Relaxed point defects in Pb2ZrTiO6 (P4mm)

Each is one defect in a periodic cell, named by the atoms that it adds and removes. Nearby atoms may have rearranged, and its site needn't be the most stable one. Unless it was free, the lattice is the bulk crystal's, which may come from another functional.

One O vacancy (O47Pb16Ti8Zr8, charge +2), loosely relaxed in r2SCAN:
79
Lattice="-11.2925 0 0 0 -11.2925 0 -5.6462 -5.6462 8.6511" pbc="T T T"
Pb -2.79 -5.576 0.05
Pb -5.545 -2.843 0.041
Pb -0.028 -2.833 0.044
Pb -2.796 -0.047 0.05
Ti -8.455 -8.473 1.227
O -4.173 -9.807 1.546
O -1.451 -9.814 1.544
O -9.775 -7.082 1.536
O -7.11 -7.086 1.499
O -9.816 -4.161 1.537
O -7.1 -4.17 1.546
O -9.813 -9.768 1.587
O -7.1 -9.775 1.576
O -4.17 -7.1 1.569
O -1.439 -7.104 1.579
O -4.175 -4.16 1.623
O -1.438 -4.163 1.614
O -9.81 -1.444 1.568
O -7.107 -1.438 1.579
O -4.164 -1.436 1.616
O -1.447 -1.435 1.594
Zr -11.241 -11.252 1.911
Zr -5.658 -11.256 1.912
Zr -11.243 -5.668 1.912
Zr -5.651 -5.664 1.913
Ti -2.808 -8.458 1.98
Ti -8.45 -2.813 1.977
Ti -2.797 -2.802 2.04
O -2.823 -8.46 3.748
O -8.468 -2.839 3.745
O -2.803 -2.775 3.823
O -11.311 -11.245 3.889
O -5.641 -11.243 3.892
O -11.266 -5.589 3.889
O -5.682 -5.624 3.889
Pb -8.434 -11.352 4.317
Pb -14.071 -11.302 4.312
Pb -11.354 -8.477 4.321
Pb -5.532 -8.477 4.319
Pb -14.077 -5.629 4.311
Pb -8.431 -5.535 4.326
Pb -11.268 -2.844 4.311
Pb -5.608 -2.819 4.312
O -9.8 -9.79 5.799
O -7.118 -9.796 5.811
O -9.802 -7.113 5.838
O -7.117 -7.106 5.849
O -12.742 -12.724 5.902
O -9.806 -12.724 5.864
O -7.095 -12.725 5.853
O -4.174 -12.734 5.885
O -12.727 -9.799 5.869
O -4.182 -9.794 5.885
O -12.739 -7.077 5.853
O -4.168 -7.082 5.86
O -12.734 -4.17 5.864
O -9.818 -4.161 5.886
O -7.093 -4.167 5.873
O -4.175 -4.169 5.852
Ti -14.095 -14.105 6.165
Zr -11.254 -11.265 6.221
Zr -5.637 -11.263 6.226
Zr -11.25 -5.655 6.232
Zr -5.644 -5.651 6.228
Ti -8.446 -14.089 6.256
Ti -14.096 -8.451 6.25
Ti -8.453 -8.457 6.343
O -14.116 -14.13 8.04
O -8.445 -14.074 8.033
O -14.106 -8.404 8.027
O -8.483 -8.476 8.102
O -11.231 -11.202 8.206
O -5.687 -11.229 8.21
O -11.284 -5.629 8.216
O -5.642 -5.617 8.212
Pb -11.069 -14.117 8.604
Pb -5.851 -14.12 8.591
Pb -14.078 -11.105 8.609
Pb -14.083 -5.891 8.574

One Zr vacancy (O48Pb16Ti8Zr7, charge -4), relaxed in r2SCAN:
79
Lattice="-11.2925 0 0 0 -11.2925 0 -5.6462 -5.6462 8.6511" pbc="T T T"
Pb -2.509 -11.254 0.097
Pb -11.319 -8.758 0.067
Pb -8.766 -11.254 0.164
Pb -11.317 -2.527 0.166
O -4.211 -7.077 1.403
O -7.081 -7.09 1.453
O -9.784 -7.022 1.548
O -9.833 -4.175 1.544
O -7.116 -4.186 1.54
O -4.208 -4.198 1.493
O -9.772 -1.518 1.501
O -7.108 -1.466 1.545
O -7.108 -9.812 1.558
O -4.25 -9.78 1.569
O -9.825 -9.697 1.6
O -1.533 -9.739 1.624
O -1.507 -7.038 1.567
O -1.485 -4.188 1.561
O -4.259 -1.5 1.554
O -1.586 -1.48 1.579
Zr -5.641 -11.303 1.849
Zr -5.642 -5.651 1.836
Ti -8.439 -8.417 1.914
Ti -2.87 -8.416 1.931
Zr -11.281 -5.652 1.859
Ti -2.86 -2.84 1.925
Ti -8.488 -2.798 1.958
Pb -11.153 -9.06 3.708
O -8.497 -8.361 3.693
O -2.924 -8.35 3.704
O -8.557 -2.729 3.741
O -2.89 -2.749 3.71
O -5.716 -11.342 3.844
O -5.627 -5.695 3.816
O -11.245 -5.593 3.85
Pb -13.643 -11.472 3.867
O -11.367 -11.282 4.011
Pb -5.543 -14.03 4.301
Pb -8.428 -11.409 4.299
Pb -5.582 -8.549 4.323
Pb -8.565 -5.779 4.294
Pb -14.028 -5.73 4.321
Pb -11.169 -2.823 4.295
O -7.137 -12.727 5.835
O -7.125 -9.871 5.806
O -12.773 -9.829 5.806
O -9.84 -9.83 5.815
O -7.088 -7.14 5.83
O -12.712 -4.164 5.813
O -9.854 -4.16 5.839
O -7.101 -4.178 5.777
O -4.157 -4.212 5.802
O -9.844 -12.75 5.932
O -4.265 -12.833 5.918
O -12.776 -12.735 5.863
O -4.253 -9.784 5.88
O -4.193 -7.108 5.853
O -12.815 -7.03 5.899
O -9.756 -7.033 5.928
Zr -5.641 -5.659 6.051
Ti -8.441 -14.153 6.243
Ti -14.095 -14.128 6.241
Zr -11.304 -11.267 6.204
Zr -5.593 -11.287 6.218
Ti -14.07 -8.512 6.203
Ti -8.482 -8.497 6.233
Zr -11.296 -5.698 6.215
O -14.085 -14.155 8.002
O -8.403 -14.186 8.004
O -14.024 -8.576 7.976
O -8.48 -8.552 7.994
O -5.733 -5.535 8.045
O -5.711 -11.256 8.192
O -11.392 -11.15 8.192
O -11.321 -5.571 8.193
Pb -11.323 -14.219 8.594
Pb -14.115 -11.175 8.604
Pb -8.371 -11.232 8.597
Pb -11.37 -8.478 8.61

One Ti vacancy (O48Pb16Ti7Zr8, charge -4), relaxed in r2SCAN:
79
Lattice="-11.2925 0 0 0 -11.2925 0 -5.6462 -5.6462 8.6511" pbc="T T T"
Pb -8.459 -11.033 0.102
Pb -10.993 -8.477 0.092
Pb -5.906 -8.478 0.101
Pb -8.461 -5.947 0.094
O -9.924 -9.933 1.521
O -7.007 -9.93 1.517
O -4.168 -9.853 1.541
O -1.48 -9.858 1.54
O -4.166 -7.084 1.538
O -1.486 -7.075 1.542
O -9.928 -7.013 1.524
O -7.006 -7.014 1.52
O -9.862 -4.162 1.542
O -7.078 -4.163 1.541
O -4.172 -4.167 1.488
O -1.474 -4.169 1.484
O -9.856 -1.482 1.539
O -7.087 -1.476 1.539
O -4.169 -1.479 1.493
O -1.482 -1.472 1.489
Zr -11.322 -11.328 1.882
Zr -5.611 -11.327 1.883
Ti -2.817 -8.473 1.901
Zr -11.322 -5.617 1.881
Zr -5.611 -5.617 1.882
Ti -8.466 -2.829 1.901
Ti -2.817 -2.829 1.921
O -2.822 -8.459 3.663
O -8.48 -2.824 3.663
O -2.823 -2.825 3.687
O -11.244 -11.234 3.873
O -5.713 -11.224 3.872
O -11.249 -5.688 3.874
O -5.705 -5.694 3.873
Pb -8.465 -10.943 4.113
Pb -10.942 -8.47 4.121
O -8.463 -8.475 4.071
Pb -6.003 -8.472 4.106
Pb -8.465 -5.976 4.136
Pb -14.109 -11.141 4.318
Pb -2.818 -5.815 4.315
Pb -11.125 -2.828 4.314
Pb -5.793 -2.829 4.319
O -7.086 -12.764 5.847
O -12.747 -12.734 5.776
O -4.199 -12.739 5.764
O -12.764 -9.85 5.846
O -4.174 -9.852 5.848
O -12.743 -4.195 5.787
O -7.089 -4.176 5.845
O -4.204 -4.191 5.776
O -9.854 -12.766 5.851
O -9.846 -9.839 5.894
O -7.095 -9.842 5.902
O -12.768 -7.084 5.854
O -9.843 -7.094 5.886
O -7.1 -7.09 5.894
O -4.172 -7.084 5.852
O -9.853 -4.172 5.853
Ti -14.114 -14.116 6.039
Zr -11.294 -11.299 6.199
Zr -5.64 -11.297 6.196
Zr -11.298 -5.642 6.202
Zr -5.637 -5.645 6.2
Ti -8.464 -14.114 6.26
Ti -14.115 -8.474 6.26
Ti -8.468 -8.47 6.256
O -14.136 -14.093 7.831
O -8.472 -14.097 8.011
O -14.132 -8.467 8.012
O -8.481 -8.457 8.033
O -11.255 -11.242 8.172
O -5.69 -11.246 8.17
O -11.25 -5.687 8.173
O -5.695 -5.682 8.172
Pb -8.461 -11.352 8.607
Pb -16.879 -8.48 8.607
Pb -11.321 -8.48 8.612
Pb -8.46 -5.622 8.613

One Pb vacancy (O48Pb15Ti8Zr8, charge -2), loosely relaxed in r2SCAN:
79
Lattice="-11.2925 0 0 0 -11.2925 0 -5.6462 -5.6462 8.6511" pbc="T T T"
Pb -11.23 -8.492 0.002
Pb -5.684 -2.818 0.001
O -4.181 -9.844 1.522
O -1.462 -9.843 1.515
O -9.826 -7.073 1.507
O -7.116 -7.068 1.506
O -4.187 -7.104 1.495
O -1.456 -7.105 1.488
O -9.827 -4.222 1.51
O -7.114 -4.225 1.501
O -4.199 -4.177 1.495
O -1.458 -4.187 1.494
O -4.179 -1.445 1.512
O -1.468 -1.443 1.519
O -9.906 -9.73 1.638
O -7.024 -9.724 1.632
O -9.911 -1.573 1.639
O -7.028 -1.566 1.631
Zr -11.203 -11.295 1.822
Zr -5.732 -11.299 1.822
Ti -8.466 -8.498 1.927
Ti -2.822 -8.497 1.893
Zr -5.647 -5.651 1.871
Zr -11.288 -5.648 1.873
Ti -8.458 -2.797 1.925
Ti -2.817 -2.8 1.893
O -8.47 -8.413 3.697
O -2.826 -8.446 3.656
O -8.47 -2.859 3.696
O -2.832 -2.813 3.657
O -11.308 -11.293 3.829
O -5.648 -11.288 3.828
O -11.324 -5.646 3.851
O -5.637 -5.64 3.851
Pb -8.46 -11.302 4.292
Pb -2.816 -11.311 4.26
Pb -11.288 -8.484 4.272
Pb -5.645 -8.489 4.273
Pb -14.106 -5.667 4.325
Pb -8.459 -5.653 4.302
Pb -11.274 -2.82 4.273
Pb -5.639 -2.827 4.275
O -12.751 -12.753 5.816
O -4.185 -12.754 5.817
O -9.83 -12.747 5.812
O -7.107 -12.748 5.817
O -12.753 -9.833 5.815
O -9.837 -9.833 5.807
O -7.109 -9.838 5.81
O -4.192 -9.83 5.813
O -12.747 -7.114 5.846
O -9.846 -7.093 5.838
O -7.096 -7.092 5.842
O -4.192 -7.117 5.838
O -12.743 -4.179 5.832
O -9.847 -4.194 5.838
O -7.093 -4.201 5.841
O -4.196 -4.176 5.839
Ti -8.465 -14.135 6.221
Zr -11.3 -11.295 6.177
Zr -5.634 -11.297 6.175
Ti -8.469 -8.456 6.219
Zr -5.61 -5.651 6.246
Zr -11.321 -5.648 6.244
Ti -14.109 -14.131 6.26
Ti -14.116 -8.47 6.266
O -8.474 -14.102 7.977
O -14.114 -14.033 8.005
O -14.142 -8.559 8.01
O -8.489 -8.468 7.973
O -11.287 -11.275 8.153
O -5.663 -11.285 8.153
O -11.238 -5.621 8.204
O -5.695 -5.643 8.206
Pb -11.356 -14.15 8.644
Pb -14.112 -11.298 8.624
Pb -8.464 -11.302 8.62
Pb -16.858 -8.454 8.645
Pb -8.462 -5.651 8.644

One interstitial O atom (O49Pb16Ti8Zr8, charge -2), loosely relaxed in r2SCAN:
81
Lattice="-11.2925 0 0 0 -11.2925 0 -5.6462 -5.6462 8.6511" pbc="T T T"
Pb -2.812 -5.63 0.016
Pb -5.619 -2.833 0.014
Pb -11.279 -2.716 0.013
Pb -2.681 -0.038 0.001
O -9.83 -9.812 0.718
O -1.422 -9.81 1.527
O -7.086 -7.106 1.513
O -4.16 -7.063 1.542
O -1.465 -7.08 1.477
O -7.085 -4.183 1.538
O -4.196 -4.172 1.519
O -7.069 -1.477 1.474
O -4.194 -1.462 1.549
O -9.794 -1.407 1.526
O -7.18 -9.871 1.564
O -4.206 -9.81 1.631
O -9.852 -7.168 1.569
O -9.849 -4.166 1.634
O -1.482 -4.215 1.555
O -1.44 -1.448 1.564
Zr -5.632 -11.285 1.885
Zr -11.091 -11.098 1.852
Ti -2.831 -8.458 1.921
Zr -5.652 -5.66 1.889
Zr -11.271 -5.641 1.887
Ti -8.448 -2.839 1.923
Ti -2.787 -2.797 1.941
Ti -8.68 -8.693 1.971
O -9.835 -9.865 3.015
O -2.756 -8.378 3.68
O -8.223 -8.2 3.737
O -2.788 -2.757 3.709
O -8.398 -2.741 3.681
O -11.53 -11.498 3.863
O -5.735 -11.348 3.866
O -11.363 -5.725 3.868
O -5.742 -5.715 3.879
Pb -11.298 -13.992 4.228
Pb -13.956 -11.344 4.207
Pb -5.81 -8.444 4.234
Pb -8.415 -5.843 4.215
Pb -5.716 -14.068 4.347
Pb -8.422 -11.337 4.312
Pb -11.297 -8.457 4.318
Pb -14.04 -5.755 4.33
O -12.735 -12.751 5.816
O -4.182 -12.741 5.85
O -12.761 -4.199 5.829
O -9.83 -12.742 5.863
O -12.77 -9.848 5.863
O -9.857 -9.815 5.919
O -7.119 -9.841 5.876
O -4.211 -9.809 5.87
O -9.823 -7.094 5.882
O -7.103 -7.114 5.888
O -4.188 -7.088 5.867
O -9.856 -4.159 5.874
O -7.108 -4.201 5.883
O -4.208 -4.174 5.929
O -7.039 -12.813 5.952
O -12.803 -7.05 5.956
Ti -14.098 -14.109 6.186
Zr -11.283 -11.287 6.203
Zr -5.602 -11.262 6.208
Zr -11.257 -5.611 6.206
Zr -5.64 -5.647 6.2
Ti -8.491 -14.154 6.269
Ti -14.15 -8.5 6.266
Ti -8.47 -8.477 6.276
O -13.924 -13.928 7.93
O -8.474 -14.14 8.035
O -14.173 -8.467 8.03
O -8.453 -8.434 8.044
O -11.351 -11.323 8.185
O -5.626 -11.307 8.202
O -5.822 -5.813 8.173
O -11.325 -5.592 8.2
Pb -5.774 -14.008 8.45
Pb -14.004 -5.765 8.452
Pb -11.43 -14.098 8.641
Pb -14.06 -11.483 8.631

One interstitial O atom (O49Pb16Ti8Zr8, charge -1, atomic moments summing to 0.9 μB), loosely relaxed in r2SCAN:
81
Lattice="-11.2925 0 0 0 -11.2925 0 -5.6462 -5.6462 8.6511" pbc="T T T"
Pb -2.814 -5.627 0.007
Pb -11.276 -2.758 0.003
Pb -5.602 -2.846 0.008
O -9.802 -9.856 0.837
O -1.439 -9.821 1.511
O -7.089 -7.107 1.498
O -4.162 -7.069 1.543
O -1.451 -7.099 1.487
O -7.093 -4.19 1.537
O -4.201 -4.172 1.541
O -7.084 -1.466 1.474
O -4.187 -1.46 1.541
O -1.447 -1.456 1.539
O -9.801 -1.423 1.525
O -7.144 -9.846 1.577
O -4.203 -9.81 1.611
O -9.823 -7.129 1.557
O -9.855 -4.162 1.618
O -1.483 -4.214 1.55
Zr -5.628 -11.287 1.891
Zr -11.181 -11.189 1.855
Ti -2.834 -8.464 1.929
Zr -5.647 -5.655 1.893
Zr -11.272 -5.639 1.893
Ti -8.453 -2.846 1.925
Ti -2.796 -2.807 1.94
Ti -8.546 -8.555 1.986
O -9.908 -9.764 2.827
O -2.753 -8.384 3.689
O -8.195 -8.204 3.732
O -8.402 -2.743 3.685
O -2.784 -2.75 3.706
O -11.509 -11.508 3.862
O -5.732 -11.354 3.873
O -11.375 -5.727 3.875
O -5.738 -5.709 3.878
Pb -11.309 -14.017 4.247
Pb -13.995 -11.366 4.239
Pb -5.681 -14.09 4.339
Pb -8.402 -11.376 4.3
Pb -11.37 -8.412 4.319
Pb -5.748 -8.445 4.27
Pb -8.412 -5.772 4.267
Pb -14.062 -5.72 4.336
O -12.739 -12.75 5.848
O -9.851 -9.822 5.825
O -12.758 -4.195 5.841
O -7.063 -12.792 5.91
O -9.825 -12.743 5.852
O -4.181 -12.744 5.858
O -12.768 -9.844 5.865
O -7.116 -9.846 5.858
O -4.21 -9.816 5.876
O -9.829 -7.093 5.871
O -7.107 -7.11 5.902
O -4.189 -7.095 5.871
O -9.849 -4.166 5.875
O -7.106 -4.197 5.876
O -4.205 -4.176 5.92
O -12.796 -7.06 5.951
Ti -14.1 -14.117 6.224
Zr -11.274 -11.28 6.198
Zr -5.613 -11.271 6.212
Zr -11.26 -5.614 6.214
Zr -5.636 -5.649 6.214
Ti -8.488 -14.146 6.262
Ti -14.15 -8.504 6.268
Ti -8.481 -8.488 6.253
O -8.457 -14.122 8.028
O -13.969 -13.966 7.972
O -14.174 -8.465 8.035
O -8.496 -8.474 8.02
O -11.316 -11.293 8.182
O -5.64 -11.319 8.203
O -5.799 -5.784 8.186
O -11.329 -5.591 8.205
Pb -5.796 -14.007 8.503
Pb -13.981 -5.814 8.481
Pb -11.388 -14.113 8.629
Pb -14.069 -11.449 8.612
Pb -8.366 -5.686 8.641

One interstitial Zr atom (O48Pb16Ti8Zr9, charge +4), loosely relaxed in r2SCAN:
81
Lattice="-11.2925 0 0 0 -11.2925 0 -5.6462 -5.6462 8.6511" pbc="T T T"
Pb -8.519 -5.602 0.01
Pb -2.853 -5.607 0.02
Pb -0.038 -2.95 0.025
Pb -2.928 -0.069 0.008
O -7.329 -9.865 1.039
O -9.824 -9.611 1.413
O -1.483 -9.839 1.513
O -1.435 -7.094 1.543
O -1.473 -4.188 1.51
O -9.735 -1.504 1.533
O -4.293 -9.769 1.564
O -4.111 -7.027 1.557
O -4.174 -4.139 1.602
O -7.051 -1.663 1.581
O -1.377 -1.461 1.568
O -6.926 -7.254 1.684
O -9.927 -4.115 1.665
O -4.125 -1.397 1.707
Zr -5.777 -11.26 1.758
Zr -11.186 -11.246 1.776
O -7.212 -4.324 1.788
Ti -2.867 -8.472 1.932
O -9.674 -6.94 1.877
Zr -11.285 -5.649 2.012
Zr -5.644 -5.631 1.97
Ti -2.766 -2.803 2.016
Ti -8.438 -8.35 2.066
Ti -8.471 -2.934 2.145
O -11.11 -11.313 3.749
O -5.924 -11.12 3.734
O -2.825 -8.431 3.716
O -8.354 -8.617 3.809
O -2.688 -2.944 3.825
O -8.496 -2.792 3.907
Pb -2.816 -11.195 4.01
O -5.515 -5.573 3.968
O -11.474 -5.547 3.981
Pb -11.111 -13.898 4.149
Pb -5.755 -8.547 4.242
Pb -8.472 -11.217 4.305
Pb -11.223 -8.452 4.318
Pb -2.842 -5.772 4.285
Pb -5.8 -2.808 4.274
Pb -8.512 -5.641 4.41
O -4.179 -12.656 5.518
O -12.749 -9.927 5.638
O -4.2 -9.9 5.61
O -12.644 -12.754 5.711
Ti -14.093 -13.891 5.829
O -9.828 -7.07 5.831
O -7.039 -12.788 5.939
O -9.82 -12.711 5.92
O -9.87 -9.771 5.932
O -12.724 -7.198 5.9
O -4.141 -7.135 5.889
O -9.89 -4.158 5.936
O -7.114 -4.198 5.933
O -7.091 -9.804 5.998
Ti -14.136 -8.628 5.95
O -7.109 -7.073 5.962
O -4.171 -4.101 6.078
Zr -5.662 -11.282 6.197
Zr -5.622 -5.665 6.152
Zr -11.365 -5.588 6.233
Ti -8.512 -14.114 6.252
Zr -11.262 -11.258 6.251
Ti -8.47 -8.426 6.295
O -12.972 -4.264 6.494
O -14.305 -13.609 7.775
O -14.171 -8.835 7.809
Zr -14.649 -15.48 8.127
O -8.451 -14.062 8.056
O -8.581 -8.367 8.086
O -5.502 -11.288 8.19
O -11.33 -11.25 8.241
O -11.14 -5.876 8.218
O -16.452 -5.451 8.16
Pb -13.85 -6.819 8.334
Pb -6.115 -13.951 8.479
Pb -11.263 -14.019 8.585
Pb -10.968 -8.527 8.596

One interstitial Zr atom (O48Pb16Ti8Zr9, charge +3, atomic moments summing to 0.9 μB), loosely relaxed in r2SCAN:
81
Lattice="-11.2925 0 0 0 -11.2925 0 -5.6462 -5.6462 8.6511" pbc="T T T"
Pb -8.521 -5.614 0.001
Pb -2.854 -5.611 0.04
Pb -0.027 -2.951 0.031
Pb -2.921 -0.054 0.011
O -7.292 -9.866 1.047
O -9.818 -9.629 1.369
O -1.474 -9.833 1.511
O -1.465 -4.184 1.511
O -9.729 -1.511 1.543
O -1.362 -1.448 1.535
O -4.286 -9.766 1.556
O -1.436 -7.092 1.551
O -4.108 -7.033 1.559
O -4.169 -4.135 1.622
O -7.043 -1.66 1.614
O -6.934 -7.235 1.652
O -9.925 -4.118 1.678
O -4.122 -1.38 1.695
Zr -5.776 -11.251 1.77
Zr -11.169 -11.237 1.758
O -7.206 -4.32 1.8
Ti -2.863 -8.479 1.942
O -9.69 -6.938 1.853
Ti -8.446 -8.37 2.002
Zr -11.289 -5.644 2.02
Zr -5.641 -5.631 1.964
Ti -2.755 -2.786 2.011
Ti -8.467 -2.944 2.163
O -11.097 -11.309 3.739
O -5.918 -11.106 3.743
O -8.355 -8.634 3.748
O -2.828 -8.413 3.723
O -2.664 -2.87 3.799
O -8.496 -2.811 3.921
O -5.54 -5.606 3.957
O -11.474 -5.539 3.985
Pb -2.814 -11.267 4.069
Pb -11.138 -13.876 4.168
Pb -5.761 -8.555 4.233
Pb -8.469 -11.212 4.294
Pb -11.227 -8.464 4.301
Pb -2.839 -5.774 4.289
Pb -5.765 -2.809 4.295
Pb -8.515 -5.637 4.407
O -4.208 -12.634 5.536
O -12.746 -9.923 5.646
O -4.212 -9.88 5.627
O -12.581 -12.757 5.747
O -9.834 -7.082 5.821
Ti -14.094 -13.914 5.883
O -7.034 -12.799 5.936
O -9.791 -12.69 5.92
O -9.863 -9.769 5.898
O -12.724 -7.2 5.878
O -7.123 -7.093 5.94
O -4.132 -7.119 5.873
O -9.908 -4.151 5.947
O -7.137 -4.217 5.925
O -7.112 -9.811 5.982
Ti -14.131 -8.623 5.965
O -4.245 -4.092 6.033
Zr -5.642 -5.685 6.148
Zr -5.659 -11.282 6.196
Zr -11.357 -5.603 6.236
Ti -8.511 -14.112 6.253
Zr -11.266 -11.259 6.259
Ti -8.478 -8.435 6.295
O -12.995 -4.324 6.485
O -14.17 -8.828 7.816
O -14.298 -13.564 7.889
Zr -14.649 -15.472 8.015
O -8.444 -14.059 8.057
O -8.592 -8.38 8.084
O -16.472 -5.481 8.145
O -5.515 -11.29 8.197
O -11.306 -11.228 8.249
O -11.136 -5.885 8.223
Pb -13.865 -6.795 8.387
Pb -6.1 -13.939 8.492
Pb -11.278 -14.014 8.58
Pb -10.979 -8.531 8.626

One interstitial Ti atom (O48Pb16Ti9Zr8, charge +4), loosely relaxed in r2SCAN:
81
Lattice="-11.2925 0 0 0 -11.2925 0 -5.6462 -5.6462 8.6511" pbc="T T T"
O -7.098 -9.821 1.446
O -9.834 -7.123 1.439
O -7.071 -7.059 1.449
O -4.2 -9.827 1.548
O -1.465 -9.831 1.5
O -4.188 -7.096 1.482
O -1.436 -7.135 1.486
O -7.092 -4.188 1.478
O -4.188 -4.185 1.527
O -1.462 -4.204 1.547
O -9.843 -1.485 1.505
O -4.203 -1.468 1.54
O -7.144 -1.427 1.51
Ti -8.364 -8.375 1.562
O -9.825 -4.212 1.551
O -1.5 -1.486 1.551
Zr -11.363 -11.375 1.709
O -9.818 -9.856 1.813
Ti -2.841 -8.469 1.833
Zr -11.28 -5.667 1.85
Ti -8.464 -2.853 1.837
Zr -5.65 -11.291 1.852
Zr -5.618 -5.627 1.894
Ti -2.832 -2.844 1.942
O -8.462 -8.444 3.537
O -2.765 -8.372 3.649
Ti -9.743 -9.741 3.725
O -2.88 -2.863 3.717
O -8.394 -2.766 3.654
O -11.128 -11.118 3.781
O -5.774 -11.397 3.869
O -11.412 -5.782 3.866
O -5.618 -5.604 3.88
Pb -8.145 -11.898 4.169
Pb -11.902 -8.153 4.181
Pb -2.84 -11.331 4.34
Pb -5.663 -8.47 4.322
Pb -8.45 -5.678 4.322
Pb -2.869 -5.484 4.287
Pb -11.309 -2.85 4.341
Pb -5.47 -2.889 4.285
O -9.778 -9.78 5.63
O -9.813 -12.773 5.838
O -12.725 -12.724 5.848
O -4.177 -9.866 5.809
O -12.768 -9.812 5.835
O -7.094 -7.091 5.843
O -9.868 -4.18 5.812
O -7.1 -12.802 5.906
O -4.146 -12.744 5.889
O -7.043 -9.778 5.91
O -12.802 -7.1 5.909
O -9.776 -7.05 5.921
O -4.228 -7.145 5.904
O -12.738 -4.152 5.876
O -7.136 -4.229 5.902
O -4.166 -4.172 5.909
Zr -11.262 -11.271 6.168
Zr -5.654 -11.276 6.224
Zr -11.266 -5.666 6.229
Zr -5.637 -5.647 6.234
Ti -8.486 -14.197 6.307
Ti -14.094 -14.106 6.33
Ti -14.191 -8.493 6.31
Ti -8.421 -8.434 6.28
O -8.522 -8.522 8.033
O -8.516 -14.176 8.073
O -14.131 -14.139 8.126
O -11.196 -11.184 8.12
O -14.186 -8.517 8.076
O -5.643 -11.243 8.2
O -11.263 -5.631 8.204
O -5.589 -5.579 8.231
Pb -11.162 -14.12 8.552
Pb -5.767 -14.075 8.567
Pb -14.102 -11.175 8.552
Pb -8.49 -11.235 8.596
Pb -5.676 -8.578 8.605
Pb -11.219 -8.507 8.591
Pb -14.064 -5.763 8.583
Pb -8.558 -5.694 8.605

One interstitial Ti atom (O48Pb16Ti9Zr8, charge +3, atomic moments summing to 0.9 μB), loosely relaxed in r2SCAN:
81
Lattice="-11.2925 0 0 0 -11.2925 0 -5.6462 -5.6462 8.6511" pbc="T T T"
O -4.211 -9.85 1.446
O -7.072 -9.805 1.429
O -9.818 -7.091 1.423
O -7.063 -7.047 1.39
O -9.837 -4.223 1.448
O -1.47 -9.838 1.51
O -4.206 -7.099 1.457
O -7.084 -4.195 1.458
O -4.181 -4.19 1.533
O -1.453 -4.187 1.547
O -9.857 -1.496 1.508
O -4.199 -1.47 1.544
O -1.502 -1.478 1.547
Ti -8.37 -8.374 1.597
O -1.431 -7.147 1.589
O -7.168 -1.415 1.609
Zr -11.351 -11.364 1.724
O -9.809 -9.839 1.783
Ti -2.889 -8.491 1.797
Ti -8.484 -2.898 1.809
Zr -5.643 -11.301 1.855
Zr -11.287 -5.654 1.856
Zr -5.623 -5.631 1.894
Ti -2.83 -2.841 1.948
O -8.418 -8.399 3.508
O -2.922 -8.497 3.608
O -8.517 -2.921 3.617
Ti -9.719 -9.722 3.744
O -2.892 -2.877 3.723
O -11.113 -11.112 3.786
O -5.646 -11.292 3.873
O -11.307 -5.641 3.872
O -5.609 -5.586 3.879
Pb -8.127 -11.979 4.083
Pb -11.98 -8.143 4.077
Pb -2.876 -11.289 4.348
Pb -5.634 -8.494 4.323
Pb -8.471 -5.657 4.326
Pb -2.882 -5.474 4.32
Pb -11.259 -2.889 4.341
Pb -5.466 -2.907 4.318
O -9.769 -9.769 5.656
O -9.787 -12.768 5.845
O -12.761 -9.787 5.829
O -7.051 -12.844 5.925
O -12.717 -12.714 5.883
O -4.143 -12.741 5.891
O -4.168 -9.862 5.891
O -7.036 -9.772 5.931
O -12.844 -7.05 5.917
O -7.095 -7.091 5.882
O -4.232 -7.145 5.905
O -9.768 -7.048 5.941
O -9.865 -4.172 5.898
O -7.138 -4.234 5.905
O -4.168 -4.175 5.899
O -12.735 -4.149 5.879
Zr -11.25 -11.26 6.14
Zr -5.676 -11.289 6.226
Zr -11.276 -5.693 6.225
Zr -5.643 -5.654 6.246
Ti -8.469 -14.174 6.335
Ti -14.073 -14.086 6.319
Ti -14.165 -8.477 6.333
Ti -8.42 -8.434 6.29
O -14.118 -14.123 8.105
O -8.459 -14.125 8.102
O -11.152 -11.133 8.095
O -14.128 -8.46 8.098
O -8.525 -8.522 8.051
O -5.689 -11.287 8.204
O -11.313 -5.68 8.205
O -5.59 -5.579 8.236
Pb -11.228 -14.139 8.534
Pb -14.122 -11.227 8.53
Pb -5.766 -14.071 8.577
Pb -8.52 -11.239 8.582
Pb -5.694 -8.571 8.602
Pb -11.215 -8.541 8.569
Pb -14.056 -5.765 8.586
Pb -8.557 -5.716 8.602
